Relaxed structures: GaAs0.6875Sb0.3125/In0.125Al0.875As on AlAs0.875Sb0.125(001)

Each layer is strained to the substrate's lattice, and an alloy is one quasirandom cell.

Bulk In0.125Al0.875As, strained in its (001) plane (In0.125Al0.875As), relaxed in r2SCAN+rVV10:
{"group": "C2", "cell": {"a": 11.456, "b": 11.456, "c": 11.407, "beta": 90.0}, "sites": [["Al", "4c", 0.1232, 0.3749, 0.8729], ["Al", "4c", 0.1233, 0.3751, 0.377], ["Al", "4c", 0.1247, 0.623, 0.6226], ["Al", "4c", 0.1248, 0.1269, 0.1272], ["Al", "4c", 0.1251, 0.1269, 0.6232], ["Al", "4c", 0.1254, 0.623, 0.127], ["Al", "4c", 0.1269, 0.8748, 0.3771], ["As", "2a", 0, 0.2501, 0], ["As", "2a", 0, 0.738, 0], ["As", "2b", 0, 0.2514, 0.5], ["As", "2b", 0, 0.75, 0.5], ["As", "4c", 0.0008, 0.4992, 0.2521], ["As", "4c", 0.006, 0.006, 0.2576], ["As", "4c", 0.2435, 0.2444, 0.2596], ["As", "4c", 0.244, 0.5062, 0.9923], ["As", "4c", 0.2494, 0.4993, 0.498], ["As", "4c", 0.2499, 0.2499, 0.7499], ["In", "4c", 0.1271, 0.8755, 0.8729]]}

A superlattice of the two layers (20 Al, 42 As, 24 Ga, 4 In and 6 Sb atoms), relaxed in r2SCAN:
96
Lattice="8.1006 0 0 0 8.1006 0 0 0 34.6796" pbc="T T T"
Ga 0.097 8.075 0.737
Ga 3.95 8.073 0.739
Ga 0.024 4.073 0.851
Ga 4.03 4.072 0.883
As 2.026 8.072 2.23
Sb 6.073 8.093 2.229
As 2.021 4.075 2.297
As 6.081 4.057 2.267
Ga 2.023 2.001 3.635
Ga 6.078 2.102 3.738
Ga 2.032 6.098 3.696
Ga 6.07 5.997 3.761
As 0.031 2.019 5.088
As 4.019 2.022 5.089
As 0.024 6.081 5.113
As 4.028 6.078 5.151
Ga 0.005 0.006 6.526
Ga 0.091 4.044 6.467
Ga 3.954 4.021 6.503
Ga 4.048 0.03 6.557
As 2.007 0.021 7.962
As 6.098 0.036 7.965
As 2.003 4.023 7.958
Sb 6.091 4.031 7.99
Ga 2.02 6.061 9.315
Ga 1.952 2.033 9.414
Ga 6.078 6.192 9.427
Ga 6.182 1.928 9.527
As 0.05 2.022 10.985
Sb 4.03 2.007 10.979
Sb 0.037 6.083 10.98
Sb 4.012 6.086 10.974
Ga 0.116 0.094 12.485
Ga 0 3.963 12.519
Ga 3.92 0 12.583
Ga 4.061 4.042 12.575
As 2.029 4.022 13.946
As 1.993 0.028 14.047
Sb 6.091 0.015 13.998
As 6.078 4.022 13.974
Ga 2.039 2.064 15.44
Ga 2.018 6.037 15.364
Ga 6.052 2.121 15.511
Ga 6.081 5.968 15.463
As 0.016 2.146 16.839
As 0.036 5.951 16.794
As 4.011 6.051 16.836
As 4.026 2.048 16.922
Al 0.04 4.069 18.332
Al 4.008 4.078 18.313
In 0.023 8.082 18.281
Al 4.023 8.073 18.272
As 6.071 4.16 19.655
As 5.972 7.996 19.727
As 2.029 4.056 19.79
As 2.125 8.097 19.829
Al 2.042 2.032 21.211
In 6.056 2.044 21.183
Al 2.039 6.07 21.218
Al 6.059 6.062 21.199
As 4.054 6.067 22.636
As 8.095 6.079 22.611
As 0.089 2.023 22.685
As 3.957 2.03 22.717
Al 0.012 4.065 24.052
Al 4.038 4.065 24.059
Al 0.01 8.087 24.058
Al 4.038 8.084 24.066
As 6.065 4.05 25.442
As 6.075 0.001 25.462
As 2.034 4.061 25.462
As 2.023 8.092 25.483
Al 2.04 2.038 26.87
Al 6.058 2.035 26.866
Al 2.038 6.065 26.866
Al 6.058 6.066 26.861
As 8.098 2.114 28.231
As 0.005 5.987 28.21
As 4.051 2.019 28.316
As 4.039 6.082 28.291
Al 0.008 4.063 29.706
Al 4.043 4.065 29.706
In 0.022 8.089 29.742
Al 4.032 8.086 29.734
As 2.026 4.049 31.132
As 6.076 4.145 31.085
As 5.974 8.003 31.198
As 2.129 0.003 31.284
Al 2.042 2.075 32.614
In 6.056 2.053 32.647
Al 2.041 6.027 32.607
Al 6.06 6.043 32.636
As 0.017 6.043 34.015
As 4.033 6.022 34.048
As 0.111 2.054 34.11
As 3.934 2.071 34.146
